Relaxed surfaces of Fe3Ga2 (C2/m)

Miller indices refer to the conventional cell with roughly a = 7.3 Å, b = 4.0 Å, c = 5.0 Å, beta = 121.1°. A slab's termination, or an adsorbate's site, needn't be the most stable one. Unless it was free, the lattice is the bulk crystal's, which may come from another functional.

A (11-2) slab (15 Fe and 10 Ga atoms, net moment 34.8 μB), relaxed in RPBE:
25
Lattice="4.154 0 0 -2.0798 7.4332 0 0 0 22.8313" pbc="T T F"
Ga 2.052 3.013 6.949
Ga 2.05 6.141 6.872
Fe -0.026 4.623 7.232
Fe 2.053 0.156 7.332
Fe -0.025 1.618 7.355
Fe 2.06 1.637 9.24
Fe -0.02 5.985 9.231
Ga 4.136 0.044 9.282
Ga -0.018 3.156 9.355
Fe 2.057 4.681 9.361
Ga 2.057 0.174 11.347
Fe 2.056 3.091 11.299
Fe 2.054 6.135 11.416
Fe -0.022 1.745 11.532
Ga -0.023 4.662 11.485
Fe -0.023 0.155 13.471
Ga 2.052 1.68 13.476
Ga 2.052 4.792 13.549
Fe -0.026 3.199 13.592
Fe -0.026 6.285 13.6
Fe 2.059 3.218 15.476
Fe -0.019 4.68 15.499
Fe 2.06 0.213 15.599
Ga -0.018 1.823 15.883
Ga 2.058 6.128 15.959

A (11-2) slab with O added as an adsorbate (30 Fe, 20 Ga and 1 O atoms, net moment 69.7 μB), relaxed in RPBE with the first 28 atoms held:
51
Lattice="-2.0798 7.4332 0 -8.3079 0 0 0 0 22.8313" pbc="T T F"
Ga -6.258 6.141 5.622
Ga -2.104 6.141 5.622
Ga -6.256 3.013 5.699
Ga -2.102 3.013 5.699
Fe -8.334 4.623 5.982
Fe -4.18 4.623 5.982
Fe -6.254 0.156 6.082
Fe -2.1 0.156 6.082
Fe -8.333 1.618 6.105
Fe -4.179 1.618 6.105
Ga -4.172 0.044 8.032
Ga -0.018 0.044 8.032
Fe -6.248 1.637 7.99
Fe -2.094 1.637 7.99
Fe -8.328 5.985 7.981
Fe -4.174 5.985 7.981
Ga -8.326 3.156 8.105
Ga -4.172 3.156 8.105
Fe -6.25 4.681 8.111
Fe -2.097 4.681 8.111
Fe -6.252 3.091 10.049
Fe -2.098 3.091 10.049
Ga -6.251 0.174 10.097
Ga -2.097 0.174 10.097
Ga -8.331 4.662 10.235
Ga -4.177 4.662 10.235
Fe -6.254 6.135 10.166
Fe -2.1 6.135 10.166
Fe -4.173 1.736 10.28
Fe -8.333 1.751 10.298
Fe -8.339 0.17 12.233
Fe -4.178 0.152 12.244
Ga -6.251 1.674 12.227
Ga -2.107 1.697 12.242
Fe -4.197 3.207 12.299
Ga -2.105 4.739 12.321
Ga -6.254 4.827 12.278
Fe -8.36 6.273 12.314
Fe -8.316 3.169 12.385
Fe -4.158 6.292 12.353
Fe -6.266 3.318 14.208
Fe -8.332 4.724 14.225
Fe -4.151 4.672 14.226
Fe -6.193 0.119 14.347
Fe -2.184 0.18 14.408
Fe -2.076 3.213 14.377
Ga -4.322 1.835 14.472
Ga -2.104 6.155 14.661
Ga -8.089 1.799 14.771
Ga -6.236 6.023 14.804
O -1.575 1.72 15.49

A (11-2) slab with O added as an adsorbate (30 Fe, 20 Ga and 1 O atoms, net moment 69.5 μB), relaxed in RPBE with the first 28 atoms held:
51
Lattice="-2.0798 7.4332 0 -8.3079 0 0 0 0 22.8313" pbc="T T F"
Ga -6.258 6.141 5.622
Ga -2.104 6.141 5.622
Ga -6.256 3.013 5.699
Ga -2.102 3.013 5.699
Fe -8.334 4.623 5.982
Fe -4.18 4.623 5.982
Fe -6.254 0.156 6.082
Fe -2.1 0.156 6.082
Fe -8.333 1.618 6.105
Fe -4.179 1.618 6.105
Ga -4.172 0.044 8.032
Ga -0.018 0.044 8.032
Fe -6.248 1.637 7.99
Fe -2.094 1.637 7.99
Fe -8.328 5.985 7.981
Fe -4.174 5.985 7.981
Ga -8.326 3.156 8.105
Ga -4.172 3.156 8.105
Fe -6.25 4.681 8.111
Fe -2.097 4.681 8.111
Fe -6.252 3.091 10.049
Fe -2.098 3.091 10.049
Ga -6.251 0.174 10.097
Ga -2.097 0.174 10.097
Ga -8.331 4.662 10.235
Ga -4.177 4.662 10.235
Fe -6.254 6.135 10.166
Fe -2.1 6.135 10.166
Fe -4.178 1.729 10.269
Fe -8.33 1.772 10.304
Fe -8.345 0.159 12.195
Ga -6.273 1.66 12.234
Ga -2.094 1.698 12.202
Ga -2.119 4.744 12.248
Fe -4.179 0.144 12.251
Fe -4.203 3.175 12.287
Fe -8.314 3.256 12.414
Ga -6.247 4.873 12.412
Fe -8.366 6.28 12.352
Fe -4.161 6.293 12.362
Fe -6.202 3.168 14.221
Fe -1.965 3.212 14.213
Fe -4.107 4.588 14.213
Fe -2.072 0.33 14.324
Fe -6.137 0.191 14.4
Fe -8.222 4.742 14.384
Ga -2.183 6.188 14.52
Ga -8.248 1.768 14.65
Ga -4.083 1.874 14.631
Ga -5.849 6.079 15.091
O -7.693 6.217 15.591

A (11-2) slab (30 Fe and 20 Ga atoms, net moment 69.7 μB), relaxed in RPBE with the first 28 atoms held:
50
Lattice="-2.0798 7.4332 0 -8.3079 0 0 0 0 22.8313" pbc="T T F"
Ga -6.258 6.141 5.622
Ga -2.104 6.141 5.622
Ga -6.256 3.013 5.699
Ga -2.102 3.013 5.699
Fe -8.334 4.623 5.982
Fe -4.18 4.623 5.982
Fe -6.254 0.156 6.082
Fe -2.1 0.156 6.082
Fe -8.333 1.618 6.105
Fe -4.179 1.618 6.105
Ga -4.172 0.044 8.032
Ga -0.018 0.044 8.032
Fe -6.248 1.637 7.99
Fe -2.094 1.637 7.99
Fe -8.328 5.985 7.981
Fe -4.174 5.985 7.981
Ga -8.326 3.156 8.105
Ga -4.172 3.156 8.105
Fe -6.25 4.681 8.111
Fe -2.097 4.681 8.111
Fe -6.252 3.091 10.049
Fe -2.098 3.091 10.049
Ga -6.251 0.174 10.097
Ga -2.097 0.174 10.097
Ga -8.331 4.662 10.235
Ga -4.177 4.662 10.235
Fe -6.254 6.135 10.166
Fe -2.1 6.135 10.166
Fe -8.33 1.744 10.282
Fe -4.176 1.743 10.289
Fe -4.178 0.15 12.236
Fe -8.331 0.161 12.213
Ga -6.251 1.683 12.231
Ga -2.105 1.679 12.23
Fe -8.335 3.189 12.345
Fe -4.178 3.205 12.335
Ga -6.26 4.794 12.301
Ga -2.104 4.787 12.31
Fe -8.342 6.285 12.349
Fe -4.175 6.281 12.355
Fe -6.269 3.223 14.239
Fe -2.087 3.203 14.237
Fe -8.345 4.681 14.247
Fe -4.169 4.669 14.256
Fe -6.211 0.205 14.353
Fe -2.153 0.209 14.357
Ga -8.332 1.784 14.636
Ga -4.183 1.846 14.637
Ga -6.256 6.074 14.742
Ga -2.109 6.168 14.693
